Relaxed structures from a DFT study of CCHCHCHCHCC adsorbed on Ru(10-15)

They can include metastable forms and reference structures, such as a clean host or a free molecule. Learned potentials proposed many of the starting structures, and made any amorphous part.

A slab (C7H4Ru80), relaxed in rev-vdW-DF2 with the first 40 atoms held:
91
Lattice="12.5651 0 0 -1.1695 10.7792 0 0 0 25" pbc="T T F"
Ru 6.883 0.747 6
Ru 6.591 3.442 6
Ru 6.299 6.136 6
Ru 6.006 8.831 6
Ru 0.308 0.034 6.134
Ru 0.016 2.728 6.134
Ru -0.276 5.423 6.134
Ru -0.569 8.118 6.134
Ru 4.544 1.856 6.803
Ru 4.252 4.551 6.803
Ru 3.96 7.246 6.803
Ru 3.667 9.941 6.803
Ru 10.535 1.143 6.937
Ru 10.242 3.838 6.937
Ru 9.95 6.533 6.937
Ru 9.657 9.227 6.937
Ru 2.498 0.271 7.607
Ru 2.205 2.966 7.607
Ru 1.913 5.661 7.607
Ru 1.621 8.355 7.607
Ru 8.196 2.252 7.741
Ru 7.903 4.947 7.741
Ru 7.611 7.642 7.741
Ru 7.318 10.337 7.741
Ru 0.159 1.381 8.411
Ru -0.134 4.075 8.411
Ru -0.426 6.77 8.411
Ru -0.718 9.465 8.411
Ru 6.149 0.667 8.544
Ru 5.857 3.362 8.544
Ru 5.564 6.057 8.544
Ru 5.272 8.752 8.544
Ru 10.385 2.49 9.214
Ru 10.092 5.185 9.214
Ru 9.8 7.88 9.214
Ru 9.508 10.574 9.214
Ru 3.81 1.777 9.348
Ru 3.518 4.471 9.348
Ru 3.225 7.166 9.348
Ru 2.933 9.861 9.348
Ru 8.335 0.911 10.009
Ru 8.058 3.606 10.009
Ru 7.752 6.304 10.002
Ru 7.445 8.991 9.992
Ru 1.767 0.197 10.118
Ru 1.48 2.878 10.111
Ru 1.186 5.583 10.13
Ru 0.883 8.272 10.132
Ru 6.001 2.026 10.792
Ru 5.709 4.699 10.796
Ru 5.416 7.414 10.803
Ru 5.131 10.098 10.801
Ru 11.689 3.986 10.923
Ru 11.976 1.283 10.95
Ru 11.395 6.699 10.951
Ru 11.117 9.362 10.956
Ru 3.922 0.423 11.65
Ru 3.636 3.123 11.64
Ru 3.348 5.812 11.638
Ru 3.044 8.506 11.637
Ru 9.628 2.409 11.74
Ru 9.32 5.116 11.741
Ru 9.077 7.744 11.734
Ru 8.757 10.559 11.709
Ru 1.604 1.554 12.327
Ru 1.311 4.185 12.315
Ru 0.729 9.675 12.327
Ru 1.111 6.902 12.396
Ru 7.521 0.853 12.474
Ru 7.265 3.519 12.473
Ru 6.946 6.175 12.474
Ru 6.649 8.906 12.605
Ru 11.9 2.68 13.089
Ru 11.545 5.219 13.138
Ru 10.994 10.725 13.123
Ru 5.305 1.944 13.228
Ru 5.025 4.633 13.236
Ru 4.72 7.329 13.237
C 8.547 9.146 13.185
Ru 4.431 10.032 13.237
Ru 11.332 8.085 13.277
C 9.683 9.318 14.014
C 0.019 6.654 14.051
C 10.189 8.491 15.072
C 11.564 8.712 15.412
C 0.324 6.694 15.471
H 9.612 7.65 15.475
H -0.665 9.761 15.459
H 0.937 5.911 15.928
C -0.193 7.735 16.165
H 0.024 7.895 17.226

A slab (C7H4Ru80), relaxed in rev-vdW-DF2 with the first 40 atoms held:
91
Lattice="12.5651 0 0 -1.1695 10.7792 0 0 0 25" pbc="T T F"
Ru 6.883 0.747 6
Ru 6.591 3.442 6
Ru 6.299 6.136 6
Ru 6.006 8.831 6
Ru 0.308 0.034 6.134
Ru 0.016 2.728 6.134
Ru -0.276 5.423 6.134
Ru -0.569 8.118 6.134
Ru 4.544 1.856 6.803
Ru 4.252 4.551 6.803
Ru 3.96 7.246 6.803
Ru 3.667 9.941 6.803
Ru 10.535 1.143 6.937
Ru 10.242 3.838 6.937
Ru 9.95 6.533 6.937
Ru 9.657 9.227 6.937
Ru 2.498 0.271 7.607
Ru 2.205 2.966 7.607
Ru 1.913 5.661 7.607
Ru 1.621 8.355 7.607
Ru 8.196 2.252 7.741
Ru 7.903 4.947 7.741
Ru 7.611 7.642 7.741
Ru 7.318 10.337 7.741
Ru 0.159 1.381 8.411
Ru -0.134 4.075 8.411
Ru -0.426 6.77 8.411
Ru -0.718 9.465 8.411
Ru 6.149 0.667 8.544
Ru 5.857 3.362 8.544
Ru 5.564 6.057 8.544
Ru 5.272 8.752 8.544
Ru 10.385 2.49 9.214
Ru 10.092 5.185 9.214
Ru 9.8 7.88 9.214
Ru 9.508 10.574 9.214
Ru 3.81 1.777 9.348
Ru 3.518 4.471 9.348
Ru 3.225 7.166 9.348
Ru 2.933 9.861 9.348
Ru 8.339 0.899 10.012
Ru 8.03 3.595 9.991
Ru 7.743 6.291 9.993
Ru 7.474 8.992 10.009
Ru 1.769 0.195 10.121
Ru 1.48 2.877 10.12
Ru 1.182 5.584 10.129
Ru 0.887 8.274 10.127
Ru 6.017 2.025 10.802
Ru 5.72 4.699 10.801
Ru 5.409 7.414 10.796
Ru 5.122 10.094 10.797
Ru 11.697 4.003 10.945
Ru 11.404 6.69 10.922
Ru 11.971 1.318 10.963
Ru 11.097 9.389 10.96
Ru 3.931 0.423 11.644
Ru 3.634 3.123 11.644
Ru 3.346 5.814 11.642
Ru 3.046 8.512 11.64
Ru 9.655 2.358 11.718
Ru 9.347 5.15 11.699
Ru 9.032 7.794 11.72
Ru 8.754 10.492 11.736
Ru 1.605 1.52 12.335
Ru 1.327 4.18 12.321
Ru 0.706 9.667 12.331
Ru 1.109 6.948 12.396
Ru 7.529 0.783 12.48
Ru 6.938 6.242 12.467
Ru 6.678 8.904 12.473
Ru 7.27 3.518 12.61
Ru 11.032 10.771 13.109
Ru 5.319 1.941 13.231
Ru 11.866 2.681 13.156
C 9.203 3.703 13.206
Ru 5.032 4.632 13.235
Ru 11.557 5.329 13.207
Ru 4.72 7.329 13.232
Ru 11.22 8.091 13.187
Ru 4.437 10.022 13.236
C 10.322 3.801 14.081
C 0.09 6.805 14.064
H 9.067 6.203 14.53
C 10.115 6.153 14.848
C 10.678 4.832 15.055
C -0.446 7.587 15.137
C 10.712 7.402 15.302
H 0.129 8.342 15.678
H 11.376 4.634 15.872
H 10.11 8.117 15.87

A slab (C7H4Ru80), relaxed in rev-vdW-DF2 with the first 40 atoms held:
91
Lattice="12.5651 0 0 -1.1695 10.7792 0 0 0 25" pbc="T T F"
Ru 6.883 0.747 6
Ru 6.591 3.442 6
Ru 6.299 6.136 6
Ru 6.006 8.831 6
Ru 0.308 0.034 6.134
Ru 0.016 2.728 6.134
Ru -0.276 5.423 6.134
Ru -0.569 8.118 6.134
Ru 4.544 1.856 6.803
Ru 4.252 4.551 6.803
Ru 3.96 7.246 6.803
Ru 3.667 9.941 6.803
Ru 10.535 1.143 6.937
Ru 10.242 3.838 6.937
Ru 9.95 6.533 6.937
Ru 9.657 9.227 6.937
Ru 2.498 0.271 7.607
Ru 2.205 2.966 7.607
Ru 1.913 5.661 7.607
Ru 1.621 8.355 7.607
Ru 8.196 2.252 7.741
Ru 7.903 4.947 7.741
Ru 7.611 7.642 7.741
Ru 7.318 10.337 7.741
Ru 0.159 1.381 8.411
Ru -0.134 4.075 8.411
Ru -0.426 6.77 8.411
Ru -0.718 9.465 8.411
Ru 6.149 0.667 8.544
Ru 5.857 3.362 8.544
Ru 5.564 6.057 8.544
Ru 5.272 8.752 8.544
Ru 10.385 2.49 9.214
Ru 10.092 5.185 9.214
Ru 9.8 7.88 9.214
Ru 9.508 10.574 9.214
Ru 3.81 1.777 9.348
Ru 3.518 4.471 9.348
Ru 3.225 7.166 9.348
Ru 2.933 9.861 9.348
Ru 8.347 0.906 10.009
Ru 8.052 3.599 10.005
Ru 7.759 6.295 10.009
Ru 7.466 8.975 10.013
Ru 1.771 0.186 10.121
Ru 1.476 2.882 10.117
Ru 1.19 5.578 10.124
Ru 0.868 8.27 10.107
Ru 6 2.009 10.793
Ru 5.708 4.725 10.807
Ru 5.399 7.399 10.79
Ru 5.111 10.1 10.819
Ru 11.972 1.3 10.931
Ru 11.676 3.988 10.932
Ru 11.39 6.684 10.929
Ru 11.102 9.377 10.932
Ru 3.928 0.444 11.63
Ru 3.342 5.796 11.64
Ru 3.075 8.536 11.591
Ru 9.635 2.41 11.737
Ru 3.629 3.116 11.66
Ru 9.33 5.094 11.745
Ru 9.052 7.795 11.731
Ru 8.735 10.488 11.742
Ru 1.582 1.516 12.33
Ru 1.278 4.223 12.336
Ru 0.965 6.823 12.407
Ru 0.656 9.666 12.415
Ru 7.592 0.843 12.466
Ru 7.25 3.54 12.475
Ru 7.067 6.151 12.548
Ru 6.754 8.974 12.503
Ru 11.894 2.646 13.077
Ru 11.576 5.336 13.084
Ru 11.188 8.026 13.089
Ru 10.996 10.733 13.08
Ru 5.338 1.97 13.217
Ru 4.992 4.598 13.241
Ru 4.604 7.318 13.329
C 1.909 8.315 13.311
Ru 4.483 10.099 13.394
C 6.589 7.507 13.909
C 3.056 8.459 14.143
C 5.818 7.868 15.052
C 3.163 9.495 15.119
C 5.644 9.334 15.263
H 2.261 10.054 15.387
H 6.554 9.899 15.495
C 4.419 9.954 15.618
H 5.693 7.195 15.912
H 5.597 0.1 16.199

A slab (C7H4Ru80), relaxed in rev-vdW-DF2 with the first 40 atoms held:
91
Lattice="12.5651 0 0 -1.1695 10.7792 0 0 0 25" pbc="T T F"
Ru 6.883 0.747 6
Ru 6.591 3.442 6
Ru 6.299 6.136 6
Ru 6.006 8.831 6
Ru 0.308 0.034 6.134
Ru 0.016 2.728 6.134
Ru -0.276 5.423 6.134
Ru -0.569 8.118 6.134
Ru 4.544 1.856 6.803
Ru 4.252 4.551 6.803
Ru 3.96 7.246 6.803
Ru 3.667 9.941 6.803
Ru 10.535 1.143 6.937
Ru 10.242 3.838 6.937
Ru 9.95 6.533 6.937
Ru 9.657 9.227 6.937
Ru 2.498 0.271 7.607
Ru 2.205 2.966 7.607
Ru 1.913 5.661 7.607
Ru 1.621 8.355 7.607
Ru 8.196 2.252 7.741
Ru 7.903 4.947 7.741
Ru 7.611 7.642 7.741
Ru 7.318 10.337 7.741
Ru 0.159 1.381 8.411
Ru -0.134 4.075 8.411
Ru -0.426 6.77 8.411
Ru -0.718 9.465 8.411
Ru 6.149 0.667 8.544
Ru 5.857 3.362 8.544
Ru 5.564 6.057 8.544
Ru 5.272 8.752 8.544
Ru 10.385 2.49 9.214
Ru 10.092 5.185 9.214
Ru 9.8 7.88 9.214
Ru 9.508 10.574 9.214
Ru 3.81 1.777 9.348
Ru 3.518 4.471 9.348
Ru 3.225 7.166 9.348
Ru 2.933 9.861 9.348
Ru 8.331 0.894 10.01
Ru 8.055 3.601 10.018
Ru 7.746 6.291 10.009
Ru 7.447 8.998 10.007
Ru 1.767 0.188 10.113
Ru 1.467 2.888 10.113
Ru 1.184 5.575 10.117
Ru 0.892 8.272 10.12
Ru 6 2.023 10.792
Ru 5.699 4.707 10.797
Ru 5.417 7.407 10.801
Ru 5.132 10.086 10.802
Ru 11.384 6.701 10.95
Ru 11.095 9.38 10.937
Ru 12.011 1.302 10.957
Ru 11.672 3.988 10.967
Ru 3.933 0.414 11.634
Ru 3.629 3.129 11.633
Ru 3.345 5.819 11.636
Ru 3.05 8.506 11.638
Ru 9.646 2.472 11.731
Ru 9.324 5.122 11.733
Ru 9.055 7.754 11.71
Ru 8.782 10.528 11.823
Ru 1.651 1.555 12.321
Ru 1.036 6.888 12.321
Ru 0.726 9.623 12.325
Ru 1.276 4.226 12.351
Ru 7.227 3.553 12.472
Ru 6.938 6.173 12.483
Ru 7.459 0.834 12.584
Ru 6.67 8.875 12.618
Ru 11.615 5.39 13.101
Ru 11.285 8.027 13.131
C 9.319 1.112 13.217
Ru 5.278 1.946 13.23
Ru 11.976 2.629 13.167
Ru 4.997 4.635 13.233
Ru 4.717 7.327 13.238
Ru 4.417 10.014 13.241
Ru 11.164 10.708 13.184
C 8.594 9.023 13.262
C 9.751 9.197 14.024
C 9.873 1.914 14.257
H 9.235 2.732 14.616
C 11.075 1.718 15.011
C 10.425 9.879 15.096
C 11.801 0.504 15.316
H 11.281 2.524 15.73
H 11.075 9.253 15.721
H 0.051 0.69 16.023

A slab (C7H4Ru80), relaxed in rev-vdW-DF2 with the first 40 atoms held:
91
Lattice="12.5651 0 0 -1.1695 10.7792 0 0 0 25" pbc="T T F"
Ru 6.883 0.747 6
Ru 6.591 3.442 6
Ru 6.299 6.136 6
Ru 6.006 8.831 6
Ru 0.308 0.034 6.134
Ru 0.016 2.728 6.134
Ru -0.276 5.423 6.134
Ru -0.569 8.118 6.134
Ru 4.544 1.856 6.803
Ru 4.252 4.551 6.803
Ru 3.96 7.246 6.803
Ru 3.667 9.941 6.803
Ru 10.535 1.143 6.937
Ru 10.242 3.838 6.937
Ru 9.95 6.533 6.937
Ru 9.657 9.227 6.937
Ru 2.498 0.271 7.607
Ru 2.205 2.966 7.607
Ru 1.913 5.661 7.607
Ru 1.621 8.355 7.607
Ru 8.196 2.252 7.741
Ru 7.903 4.947 7.741
Ru 7.611 7.642 7.741
Ru 7.318 10.337 7.741
Ru 0.159 1.381 8.411
Ru -0.134 4.075 8.411
Ru -0.426 6.77 8.411
Ru -0.718 9.465 8.411
Ru 6.149 0.667 8.544
Ru 5.857 3.362 8.544
Ru 5.564 6.057 8.544
Ru 5.272 8.752 8.544
Ru 10.385 2.49 9.214
Ru 10.092 5.185 9.214
Ru 9.8 7.88 9.214
Ru 9.508 10.574 9.214
Ru 3.81 1.777 9.348
Ru 3.518 4.471 9.348
Ru 3.225 7.166 9.348
Ru 2.933 9.861 9.348
Ru 8.352 0.906 10.013
Ru 8.056 3.603 10.012
Ru 7.74 6.284 9.988
Ru 7.446 9 9.992
Ru 1.766 0.191 10.115
Ru 1.479 2.89 10.116
Ru 1.19 5.578 10.119
Ru 0.887 8.283 10.139
Ru 5.997 2.01 10.798
Ru 5.726 4.716 10.8
Ru 5.429 7.399 10.803
Ru 5.117 10.106 10.797
Ru 11.972 1.3 10.932
Ru 11.405 6.665 10.933
Ru 11.088 9.398 10.925
Ru 11.675 3.996 10.961
Ru 3.925 0.425 11.641
Ru 3.639 3.115 11.645
Ru 3.346 5.814 11.642
Ru 3.05 8.517 11.646
Ru 9.636 2.414 11.735
Ru 9.021 7.84 11.694
Ru 8.764 10.496 11.748
Ru 9.377 5.067 11.775
Ru 1.6 1.566 12.311
Ru 1.294 4.214 12.341
Ru 1.04 6.887 12.318
Ru 0.76 9.624 12.401
Ru 7.554 0.821 12.474
Ru 7.242 3.481 12.48
Ru 6.653 8.938 12.472
Ru 6.959 6.218 12.598
Ru 11.915 2.611 13.099
Ru 11.175 7.97 13.106
Ru 12.175 0.001 13.165
Ru 5.322 1.94 13.238
Ru 5.026 4.633 13.228
Ru 11.696 5.347 13.151
C 8.905 6.424 13.21
Ru 4.733 7.335 13.233
Ru 4.427 10.03 13.233
C -0.295 9.459 14.151
C 9.727 6.79 14.345
C -0.516 8.373 14.925
C 10.59 5.76 14.993
H 9.326 7.575 15.013
H 10.12 4.792 15.22
C 11.628 6.176 15.888
C -0.369 7.463 15.958
H -0.589 5.439 16.617
H 0.283 7.704 16.804
